Relaxed structures: I4/mmm TiAl3(101) on Fm-3m BaSe(100)

5 cells of TiAl3(101) on 4 of BaSe(100), with [10-1] along [011]; the film is strained by −0.1% and −2.0% in the plane and +0.9% along its normal. The learned potential PET-MAD placed the film on the substrate, for up to three pairs of terminations. DFT then relaxed up to 6 Å on each side of the interface, with the rest of the substrate held and the rest of the film rigid, and the same atoms of each slab alone.

The interface (60 Al, 24 Ba, 24 Se and 20 Ti atoms), relaxed in r2SCAN+rVV10:
128
Lattice="-9.3468 0 0 -4.6734 -9.3468 0 0 0 46.08" pbc="T T F"
Se -9.345 -9.342 7.037
Se -4.672 -9.342 7.037
Se -9.345 -4.668 7.037
Se -4.672 -4.668 7.037
Ba -11.681 -7.006 7.059
Ba -7.008 -7.006 7.059
Ba -7.008 -2.333 7.059
Ba -2.334 -2.333 7.059
Ba -9.344 -9.342 10.289
Ba -4.67 -9.342 10.289
Se -11.682 -7.004 10.295
Se -7.009 -7.004 10.295
Ba -9.344 -4.668 10.289
Ba -4.67 -4.668 10.289
Se -7.008 -2.33 10.295
Se -2.335 -2.33 10.295
Ba -11.684 -7.01 13.61
Ba -7.01 -7.01 13.61
Se -9.347 -4.673 13.61
Se -4.673 -4.673 13.61
Ba -7.01 -2.337 13.61
Ba -2.337 -2.337 13.61
Se -4.673 0 13.61
Se 0 0 13.61
Se -11.684 -7.01 16.914
Se -7.01 -7.01 16.914
Ba -9.347 -4.673 16.914
Ba -4.673 -4.673 16.914
Se -7.01 -2.337 16.914
Se -2.337 -2.337 16.914
Ba -4.673 0 16.914
Ba 0 0 16.914
Se -14.008 -9.338 20.24
Se -9.369 -9.338 20.242
Ba -11.687 -6.985 20.196
Ba -7.02 -7.017 20.19
Se -9.353 -4.66 20.209
Se -4.68 -4.669 20.207
Ba -7.013 -2.343 20.195
Ba -2.346 -2.313 20.193
Se -7.02 -7.092 23.425
Se -11.689 -6.822 23.449
Se -7.011 -2.491 23.447
Se -2.349 -2.219 23.432
Ba -4.688 -4.676 23.511
Ba -9.357 -4.644 23.517
Ba -13.999 -9.33 23.568
Ba -9.43 -9.33 23.583
Al -6.969 -7.398 25.931
Al -2.289 -1.881 25.935
Al -11.633 -5.745 26.017
Al -6.952 -3.53 26.007
Al -11.723 -9.316 26.227
Al -4.057 -7.44 26.907
Al -8.624 -5.544 26.904
Al -3.956 -3.728 26.901
Al -8.728 -1.844 26.914
Al -8.61 -9.31 26.96
Ti -5.877 -9.314 27.666
Ti -5.875 -5.532 27.651
Ti -10.55 -3.745 27.657
Ti -10.521 -7.465 27.759
Ti -5.851 -1.81 27.763
Al -7.786 -7.431 28.622
Al -3.135 -5.588 28.635
Al -7.808 -3.697 28.638
Al -3.113 -1.852 28.624
Al -12.513 -9.315 28.694
Al -9.753 -9.316 29.522
Al -5.107 -7.434 29.48
Al -9.754 -5.571 29.489
Al -5.082 -3.714 29.488
Al -9.781 -1.854 29.483
Al -7.02 -9.317 30.375
Al -11.693 -7.439 30.388
Al -7.017 -5.572 30.379
Al -2.345 -3.714 30.38
Al -7.019 -1.846 30.388
Ti -13.64 -9.317 31.251
Ti -8.958 -7.444 31.256
Ti -4.288 -5.572 31.258
Ti -8.96 -3.716 31.258
Ti -4.284 -1.843 31.257
Al -10.893 -9.318 32.137
Al -6.22 -7.448 32.137
Al -10.893 -5.579 32.137
Al -6.22 -3.709 32.137
Al -1.546 -1.84 32.137
Al -8.168 -9.316 33.019
Al -12.842 -7.447 33.019
Al -8.169 -5.578 33.019
Al -3.495 -3.708 33.019
Al -8.168 -1.839 33.019
Al -5.452 -9.319 33.903
Al -10.126 -7.449 33.903
Al -5.452 -5.58 33.903
Al -10.126 -3.711 33.903
Al -5.452 -1.841 33.903
Ti -12.065 -9.318 34.764
Ti -7.392 -7.449 34.764
Ti -12.065 -5.579 34.764
Ti -7.392 -3.71 34.764
Ti -2.718 -1.841 34.764
Al -9.337 -9.318 35.648
Al -4.663 -7.449 35.648
Al -9.337 -5.58 35.648
Al -4.663 -3.71 35.648
Al -9.337 -1.841 35.648
Al -6.617 -9.318 36.511
Al -11.29 -7.449 36.511
Al -6.617 -5.579 36.511
Al -1.944 -3.71 36.511
Al -6.617 -1.84 36.511
Al -13.254 -9.319 37.435
Al -8.581 -7.45 37.435
Al -3.907 -5.58 37.435
Al -8.581 -3.711 37.435
Al -3.907 -1.842 37.435
Ti -10.509 -9.319 38.281
Ti -5.836 -7.45 38.281
Ti -10.509 -5.58 38.281
Ti -5.835 -3.711 38.281
Ti -1.162 -1.842 38.281
Al -7.7 -9.318 39.087
Al -12.373 -7.449 39.087
Al -7.7 -5.58 39.087
Al -3.027 -3.71 39.087
Al -7.7 -1.841 39.087

The strained slab of I4/mmm TiAl3(101) alone (60 Al and 20 Ti atoms), relaxed in r2SCAN+rVV10:
80
Lattice="-9.3468 0 0 -4.6734 -9.3468 0 0 0 26.88" pbc="T T F"
Al -11.695 -9.311 6.959
Al -7.022 -7.442 6.959
Al -11.695 -5.572 6.959
Al -7.022 -3.703 6.959
Al -2.348 -1.833 6.959
Al -8.715 -9.31 7.687
Al -4.042 -7.441 7.687
Al -8.715 -5.572 7.687
Al -4.042 -3.702 7.687
Al -8.715 -1.833 7.687
Ti -5.89 -9.309 8.541
Ti -10.564 -7.439 8.541
Ti -5.89 -5.57 8.541
Ti -10.564 -3.701 8.541
Ti -5.89 -1.831 8.541
Al -12.52 -9.312 9.471
Al -7.846 -7.443 9.471
Al -3.173 -5.574 9.471
Al -7.846 -3.704 9.471
Al -3.173 -1.835 9.471
Al -9.797 -9.314 10.321
Al -5.124 -7.445 10.321
Al -9.797 -5.575 10.321
Al -5.124 -3.706 10.321
Al -9.797 -1.837 10.321
Al -7.047 -9.314 11.205
Al -11.72 -7.445 11.205
Al -7.047 -5.576 11.205
Al -2.373 -3.706 11.205
Al -7.047 -1.837 11.205
Ti -13.665 -9.315 12.079
Ti -8.991 -7.445 12.079
Ti -4.318 -5.576 12.079
Ti -8.991 -3.706 12.079
Ti -4.318 -1.837 12.079
Al -10.925 -9.315 12.958
Al -6.252 -7.446 12.958
Al -10.925 -5.576 12.958
Al -6.252 -3.707 12.958
Al -1.578 -1.837 12.958
Al -8.2 -9.314 13.84
Al -12.874 -7.444 13.84
Al -8.2 -5.575 13.84
Al -3.527 -3.706 13.84
Al -8.2 -1.836 13.84
Al -5.484 -9.316 14.724
Al -10.157 -7.447 14.724
Al -5.484 -5.577 14.724
Al -10.157 -3.708 14.724
Al -5.484 -1.839 14.724
Ti -12.097 -9.316 15.585
Ti -7.423 -7.446 15.585
Ti -12.097 -5.577 15.585
Ti -7.423 -3.707 15.585
Ti -2.75 -1.838 15.585
Al -9.368 -9.316 16.469
Al -4.695 -7.446 16.469
Al -9.368 -5.577 16.469
Al -4.695 -3.707 16.469
Al -9.368 -1.838 16.469
Al -6.649 -9.315 17.332
Al -11.322 -7.446 17.332
Al -6.649 -5.577 17.332
Al -1.975 -3.707 17.332
Al -6.649 -1.838 17.332
Al -13.286 -9.316 18.256
Al -8.613 -7.447 18.256
Al -3.939 -5.578 18.256
Al -8.613 -3.708 18.256
Al -3.939 -1.839 18.256
Ti -10.541 -9.316 19.102
Ti -5.867 -7.447 19.102
Ti -10.541 -5.577 19.102
Ti -5.867 -3.708 19.102
Ti -1.194 -1.839 19.102
Al -7.732 -9.316 19.909
Al -12.405 -7.446 19.909
Al -7.732 -5.577 19.909
Al -3.058 -3.708 19.909
Al -7.732 -1.838 19.909

The interface (60 Al, 24 Ba, 24 Se and 20 Ti atoms), relaxed in r2SCAN+rVV10:
128
Lattice="-9.3468 0 0 -4.6734 -9.3468 0 0 0 46.08" pbc="T T F"
Se -9.345 -9.342 7.115
Se -4.672 -9.342 7.115
Ba -11.681 -7.006 7.138
Ba -7.008 -7.006 7.138
Se -9.345 -4.668 7.115
Se -4.672 -4.668 7.115
Ba -7.008 -2.333 7.138
Ba -2.334 -2.333 7.138
Ba -9.344 -9.342 10.367
Ba -4.67 -9.342 10.367
Se -11.682 -7.004 10.373
Se -7.009 -7.004 10.373
Ba -9.344 -4.668 10.367
Ba -4.67 -4.668 10.367
Se -7.008 -2.33 10.373
Se -2.335 -2.33 10.373
Ba -11.684 -7.01 13.688
Ba -7.01 -7.01 13.688
Se -9.347 -4.673 13.688
Se -4.673 -4.673 13.688
Ba -7.01 -2.337 13.688
Ba -2.337 -2.337 13.688
Se -4.673 0 13.688
Se 0 0 13.688
Se -11.684 -7.01 16.992
Se -7.01 -7.01 16.992
Ba -9.347 -4.673 16.992
Ba -4.673 -4.673 16.992
Se -7.01 -2.337 16.992
Se -2.337 -2.337 16.992
Ba -4.673 0 16.992
Ba 0 0 16.992
Ba -6.981 -2.336 20.206
Se -9.308 -9.341 20.296
Ba -11.66 -7.02 20.279
Ba -6.99 -7.001 20.297
Se -9.339 -4.663 20.306
Se -4.639 -4.683 20.299
Ba -2.333 -2.337 20.349
Se -9.343 -0.008 20.307
Se -6.925 -2.34 23.34
Se -11.617 -7.006 23.534
Ba -13.891 -9.331 23.602
Se -6.971 -7.015 23.598
Ba -9.227 -4.688 23.606
Ba -4.665 -4.627 23.64
Ba -4.68 -0.048 23.641
Se -2.392 -2.332 23.848
Al -6.89 -2.3 25.859
Al -11.474 -7.876 25.966
Al -6.782 -6.039 25.998
Al -2.068 -4.13 26.135
Al -2.057 -0.487 26.142
Ti -8.621 -7.927 26.893
Ti -3.964 -6.031 26.923
Ti -8.68 -4.187 26.938
Ti -3.947 -2.308 26.856
Ti -8.683 -0.403 26.932
Al -5.882 -4.124 27.596
Al -5.877 -0.462 27.577
Al -5.916 -7.87 27.724
Al -10.58 -6.084 27.708
Al -1.254 -2.303 27.8
Al -12.569 -7.894 28.641
Al -7.902 -6.064 28.636
Al -7.899 -2.297 28.618
Al -3.219 -4.152 28.657
Al -3.22 -0.453 28.652
Al -9.827 -7.936 29.486
Al -5.155 -6.018 29.491
Al -9.826 -4.184 29.509
Al -5.152 -2.297 29.479
Al -0.48 -0.423 29.508
Ti -7.094 -4.169 30.348
Ti -7.089 -7.908 30.385
Ti -11.763 -6.047 30.381
Ti -2.415 -2.306 30.411
Ti -7.093 -0.436 30.353
Al -4.359 -7.905 31.262
Al -9.034 -6.055 31.257
Al -4.364 -4.167 31.26
Al -9.031 -2.306 31.263
Al -4.364 -0.442 31.256
Al -10.972 -7.915 32.129
Al -6.299 -6.045 32.129
Al -10.972 -4.176 32.129
Al -6.299 -2.307 32.129
Al -1.625 -0.437 32.129
Al -8.256 -7.917 33.013
Al -3.582 -6.048 33.013
Al -8.256 -4.178 33.013
Al -3.582 -2.309 33.013
Al -8.256 -0.44 33.013
Ti -5.526 -7.915 33.889
Ti -10.2 -6.045 33.889
Ti -5.526 -4.176 33.889
Ti -10.2 -2.306 33.889
Ti -5.526 -0.437 33.889
Al -12.142 -7.915 34.757
Al -7.468 -6.046 34.757
Al -2.795 -4.176 34.757
Al -7.468 -2.307 34.757
Al -2.795 -0.438 34.757
Al -9.404 -7.915 35.628
Al -4.731 -6.046 35.628
Al -9.404 -4.176 35.628
Al -4.731 -2.307 35.628
Al -9.404 -0.437 35.628
Al -6.678 -7.915 36.487
Al -11.351 -6.046 36.487
Al -6.678 -4.176 36.487
Al -2.005 -2.307 36.487
Al -6.678 -0.437 36.487
Ti -13.302 -7.916 37.401
Ti -8.628 -6.047 37.401
Ti -3.955 -4.177 37.401
Ti -8.628 -2.308 37.401
Ti -3.955 -0.439 37.401
Al -10.475 -7.914 38.259
Al -5.801 -6.044 38.259
Al -10.475 -4.175 38.259
Al -5.801 -2.306 38.259
Al -1.128 -0.436 38.259
Al -7.513 -7.914 39.006
Al -12.187 -6.044 39.006
Al -7.513 -4.175 39.006
Al -2.84 -2.306 39.006
Al -7.513 -0.436 39.006

The strained slab of I4/mmm TiAl3(101) alone (60 Al and 20 Ti atoms), relaxed in r2SCAN+rVV10:
80
Lattice="-9.3468 0 0 -4.6734 -9.3468 0 0 0 26.88" pbc="T T F"
Al -11.438 -7.904 6.934
Al -6.764 -6.035 6.934
Al -2.091 -4.165 6.934
Al -6.765 -2.296 6.934
Al -2.091 -0.427 6.934
Ti -8.639 -7.905 7.71
Ti -3.965 -6.035 7.71
Ti -8.639 -4.166 7.71
Ti -3.965 -2.296 7.71
Ti -8.639 -0.427 7.71
Al -5.913 -7.906 8.609
Al -10.587 -6.036 8.609
Al -5.913 -4.167 8.609
Al -1.24 -2.297 8.609
Al -5.913 -0.428 8.609
Al -12.55 -7.908 9.499
Al -7.876 -6.038 9.499
Al -3.203 -4.169 9.499
Al -7.876 -2.3 9.499
Al -3.203 -0.43 9.499
Al -9.818 -7.909 10.389
Al -5.145 -6.039 10.389
Al -9.818 -4.17 10.389
Al -5.145 -2.301 10.389
Al -0.471 -0.431 10.389
Ti -7.087 -7.909 11.278
Ti -11.761 -6.039 11.278
Ti -7.087 -4.17 11.278
Ti -2.414 -2.3 11.278
Ti -7.087 -0.431 11.278
Al -4.355 -7.911 12.156
Al -9.028 -6.041 12.156
Al -4.355 -4.172 12.156
Al -9.028 -2.303 12.156
Al -4.355 -0.433 12.156
Al -10.963 -7.911 13.032
Al -6.29 -6.042 13.032
Al -10.963 -4.173 13.032
Al -6.29 -2.303 13.032
Al -1.616 -0.434 13.032
Al -8.247 -7.914 13.915
Al -3.573 -6.045 13.915
Al -8.247 -4.175 13.915
Al -3.573 -2.306 13.915
Al -8.247 -0.436 13.915
Ti -5.517 -7.911 14.792
Ti -10.191 -6.042 14.792
Ti -5.517 -4.173 14.792
Ti -10.191 -2.303 14.792
Ti -5.517 -0.434 14.792
Al -12.133 -7.912 15.659
Al -7.459 -6.043 15.659
Al -2.786 -4.173 15.659
Al -7.459 -2.304 15.659
Al -2.786 -0.434 15.659
Al -9.395 -7.912 16.53
Al -4.721 -6.042 16.53
Al -9.395 -4.173 16.53
Al -4.721 -2.304 16.53
Al -9.395 -0.434 16.53
Al -6.669 -7.912 17.389
Al -11.342 -6.042 17.389
Al -6.669 -4.173 17.389
Al -1.995 -2.304 17.389
Al -6.669 -0.434 17.389
Ti -13.293 -7.913 18.303
Ti -8.619 -6.043 18.303
Ti -3.946 -4.174 18.303
Ti -8.619 -2.304 18.303
Ti -3.946 -0.435 18.303
Al -10.466 -7.91 19.162
Al -5.792 -6.041 19.162
Al -10.466 -4.172 19.162
Al -5.792 -2.302 19.162
Al -1.119 -0.433 19.162
Al -7.504 -7.91 19.908
Al -12.178 -6.041 19.908
Al -7.504 -4.172 19.908
Al -2.831 -2.302 19.908
Al -7.504 -0.433 19.908
